Relaxed structures: Pm-3m CsPbCl3(100) on Pnma CaZrO3(010)

1 cell of CsPbCl3(100) on 1 of CaZrO3(010), with [001] along [001]; the film is strained by +2.5% and −0.9% in the plane and +0.0% along its normal. The learned potential PET-MAD placed the film on the substrate, for up to three pairs of terminations. DFT then relaxed up to 6 Å on each side of the interface, with the rest of the substrate held and the rest of the film rigid, and the same atoms of each slab alone.

The interface (10 Ca, 12 Cl, 4 Cs, 30 O, 4 Pb and 10 Zr atoms), relaxed in r2SCAN+rVV10:
70
Lattice="5.572 0 0 0 5.7655 0 0 0 53.76" pbc="T T F"
O 3.321 2.58 6.884
O 5.037 5.459 6.884
Ca 2.929 0.346 7.062
Ca 5.432 3.229 7.063
O 1.045 1.763 8.404
O 1.741 4.645 8.401
Zr 0.021 0.01 8.819
Zr 2.767 2.892 8.819
O 3.823 1.065 9.242
O 4.538 3.946 9.24
O 0.596 0.247 10.862
Ca 5.514 2.579 10.867
O 2.19 3.131 10.861
Ca 2.843 5.461 10.867
O 3.882 1.151 12.391
O 4.475 4.034 12.391
Zr 0 0 12.846
Zr 2.786 2.883 12.846
O 1.096 1.732 13.3
O 1.69 4.615 13.3
Ca 2.711 0.302 14.845
O 3.383 2.644 14.845
Ca 0.075 3.185 14.845
O 4.975 5.527 14.845
O 1.096 1.732 16.391
O 1.69 4.615 16.391
Zr 0 0 16.845
Zr 2.786 2.883 16.845
O 3.882 1.151 17.299
O 4.475 4.034 17.299
O 0.597 0.239 18.844
Ca 5.497 2.581 18.844
O 2.189 3.122 18.844
Ca 2.861 5.464 18.844
O 3.901 1.162 20.367
O 4.465 4.043 20.375
Zr 2.782 2.871 20.827
Zr 0.007 5.753 20.837
O 1.105 1.722 21.317
O 1.695 4.612 21.295
O 3.385 2.639 22.829
O 4.979 5.537 22.849
Ca 2.693 0.272 22.902
Ca 0.103 3.149 22.918
O 1.646 4.493 24.332
O 1.21 1.615 24.434
Zr 2.847 2.901 24.761
Zr 5.521 5.762 24.804
O 4.601 3.912 25.087
O 3.963 1.171 25.177
Pb 5.38 2.735 27.032
Cl 2.665 3.016 27.499
Cl 0.344 5.6 27.469
Cl 5.362 2.782 29.925
Cs 2.824 0.013 30.1
Cl 2.716 2.851 32.719
Pb 5.502 2.851 32.719
Cl 5.502 5.733 32.719
Cl 5.502 2.851 35.532
Cs 2.716 5.733 35.532
Cl 2.716 2.851 38.345
Pb 5.502 2.851 38.345
Cl 5.502 5.733 38.345
Cl 5.502 2.851 41.158
Cs 2.716 5.733 41.158
Cl 2.715 2.837 43.954
Cl 5.494 5.741 43.959
Pb 5.5 2.859 44.086
Cs 2.72 5.741 46.289
Cl 5.46 2.834 46.843

The strained slab of Pm-3m CsPbCl3(100) alone (12 Cl, 4 Cs and 4 Pb atoms), relaxed in r2SCAN+rVV10:
20
Lattice="5.572 0 0 0 5.7655 0 0 0 33.6" pbc="T T F"
Pb 5.499 2.917 7
Cl 5.501 5.686 7.337
Cl 2.715 2.882 7.4
Cs 2.734 0.003 9.668
Cl 5.498 2.795 9.651
Cl 2.718 2.868 12.505
Pb 5.504 2.868 12.505
Cl 5.504 5.75 12.505
Cl 5.504 2.868 15.318
Cs 2.718 5.75 15.318
Cl 2.718 2.868 18.131
Pb 5.504 2.868 18.131
Cl 5.504 5.75 18.131
Cl 5.504 2.868 20.943
Cs 2.718 5.75 20.943
Cl 2.716 2.854 23.74
Cl 5.496 5.758 23.745
Pb 5.502 2.876 23.872
Cs 2.721 5.758 26.075
Cl 5.462 2.851 26.629

The interface (10 Ca, 12 Cl, 4 Cs, 30 O, 4 Pb and 10 Zr atoms), relaxed in r2SCAN+rVV10:
70
Lattice="5.572 0 0 0 5.7655 0 0 0 53.76" pbc="T T F"
O 3.847 1.101 6.601
O 4.512 3.982 6.599
Zr 5.446 0.007 7.024
Zr 2.91 2.891 7.024
O 1.19 1.575 7.38
O 1.596 4.459 7.38
Ca 2.647 0.253 8.819
Ca 0.138 3.135 8.821
O 3.409 2.646 8.936
O 4.949 5.529 8.936
O 1.104 1.714 10.46
O 1.682 4.597 10.46
Zr 2.782 2.864 10.944
Zr 0.004 5.747 10.945
O 3.882 1.151 11.388
O 4.475 4.034 11.388
O 0.597 0.239 12.933
Ca 5.497 2.581 12.933
O 2.189 3.122 12.933
Ca 2.861 5.464 12.933
O 3.882 1.151 14.479
O 4.475 4.034 14.479
Zr 0 0 14.933
Zr 2.786 2.883 14.933
O 1.096 1.732 15.387
O 1.69 4.615 15.387
Ca 2.711 0.302 16.933
O 3.383 2.644 16.933
Ca 0.075 3.185 16.933
O 4.975 5.527 16.933
O 1.096 1.732 18.478
O 1.69 4.615 18.478
Zr 0 0 18.932
Zr 2.786 2.883 18.932
O 3.882 1.151 19.386
O 4.475 4.034 19.386
O 0.6 0.241 20.936
Ca 5.505 2.587 20.919
O 2.182 3.124 20.913
Ca 2.854 5.453 20.906
O 3.842 1.075 22.49
O 4.512 3.994 22.525
Zr 0.008 0.011 22.929
Zr 2.778 2.891 22.97
O 1.057 1.736 23.398
O 1.697 4.625 23.392
Ca 2.834 0.356 24.74
O 3.375 2.551 24.831
Ca 5.482 3.207 24.782
O 5.041 5.51 24.972
Pb 5.293 0.105 27.295
Cl 0.093 3.029 27.54
Cl 2.524 5.665 27.457
Cl 5.215 0.002 30.21
Cs 2.527 3.028 30.37
Cl 2.49 0.079 33.005
Pb 5.276 0.079 33.005
Cl 5.276 2.962 33.005
Cl 5.276 0.079 35.818
Cs 2.49 2.962 35.818
Cl 2.49 0.079 38.631
Pb 5.276 0.079 38.631
Cl 5.276 2.962 38.631
Cl 5.276 0.079 41.443
Cs 2.49 2.962 41.443
Cl 2.489 0.066 44.24
Cl 5.268 2.97 44.245
Pb 5.274 0.088 44.372
Cs 2.494 2.969 46.575
Cl 5.234 0.063 47.129

The interface (10 Ca, 12 Cl, 4 Cs, 30 O, 4 Pb and 10 Zr atoms), relaxed in r2SCAN+rVV10:
70
Lattice="5.572 0 0 0 5.7655 0 0 0 53.76" pbc="T T F"
O 3.321 2.58 6.857
O 5.037 5.459 6.857
Ca 2.929 0.346 7.035
Ca 5.432 3.229 7.037
O 1.045 1.763 8.377
O 1.741 4.645 8.374
Zr 0.021 0.01 8.792
Zr 2.767 2.892 8.792
O 3.823 1.065 9.215
O 4.538 3.946 9.213
O 0.596 0.247 10.835
Ca 5.514 2.579 10.84
O 2.19 3.131 10.834
Ca 2.843 5.461 10.841
O 3.882 1.151 12.364
O 4.475 4.034 12.364
Zr 0 0 12.819
Zr 2.786 2.883 12.819
O 1.096 1.732 13.273
O 1.69 4.615 13.273
Ca 2.711 0.302 14.818
O 3.383 2.644 14.818
Ca 0.075 3.185 14.818
O 4.975 5.527 14.818
O 1.096 1.732 16.364
O 1.69 4.615 16.364
Zr 0 0 16.818
Zr 2.786 2.883 16.818
O 3.882 1.151 17.272
O 4.475 4.034 17.272
O 0.597 0.239 18.817
Ca 5.497 2.581 18.817
O 2.189 3.122 18.817
Ca 2.861 5.464 18.817
O 3.912 1.174 20.32
O 4.452 4.061 20.331
Zr 2.789 2.866 20.782
Zr 5.569 5.755 20.823
O 1.126 1.713 21.285
O 1.677 4.59 21.275
O 3.458 2.641 22.788
O 4.962 5.562 22.841
Ca 2.652 0.238 22.89
Ca 0.16 3.15 22.905
O 1.258 1.582 24.326
O 1.59 4.446 24.283
Zr 2.899 2.9 24.661
Zr 5.5 0.022 24.81
O 4.455 4.054 25.219
O 3.983 1.235 25.289
Cl 1.133 5.683 27.298
Cs 4.802 2.77 27.902
Pb 1.822 5.668 30.1
Cl 1.922 2.782 30.248
Cl 4.657 5.658 30.481
Cs 4.621 2.784 32.895
Cl 1.835 5.667 32.895
Cl 1.835 2.784 35.708
Pb 1.835 5.667 35.708
Cl 4.621 5.667 35.708
Cs 4.621 2.784 38.521
Cl 1.835 5.667 38.521
Cl 1.835 2.784 41.334
Pb 1.835 5.667 41.334
Cl 4.621 5.667 41.334
Cs 4.615 2.777 44.174
Cl 1.826 5.652 44.208
Cl 4.614 5.653 46.448
Cl 1.821 2.768 46.525
Pb 1.82 5.658 46.873

The strained slab of Pm-3m CsPbCl3(100) alone (12 Cl, 4 Cs and 4 Pb atoms), relaxed in r2SCAN+rVV10:
20
Lattice="5.572 0 0 0 5.7655 0 0 0 33.6" pbc="T T F"
Cl 1.685 5.642 6.991
Cs 4.768 2.773 7.559
Pb 1.856 5.651 9.75
Cl 1.918 2.77 9.845
Cl 4.647 5.631 9.862
Cs 4.606 2.778 12.656
Cl 1.82 5.661 12.656
Cl 1.82 2.778 15.469
Pb 1.82 5.661 15.469
Cl 4.606 5.661 15.469
Cs 4.606 2.778 18.281
Cl 1.82 5.661 18.281
Cl 1.82 2.778 21.094
Pb 1.82 5.661 21.094
Cl 4.606 5.661 21.094
Cs 4.599 2.771 23.934
Cl 1.811 5.647 23.968
Cl 4.598 5.648 26.209
Cl 1.806 2.762 26.285
Pb 1.805 5.653 26.633
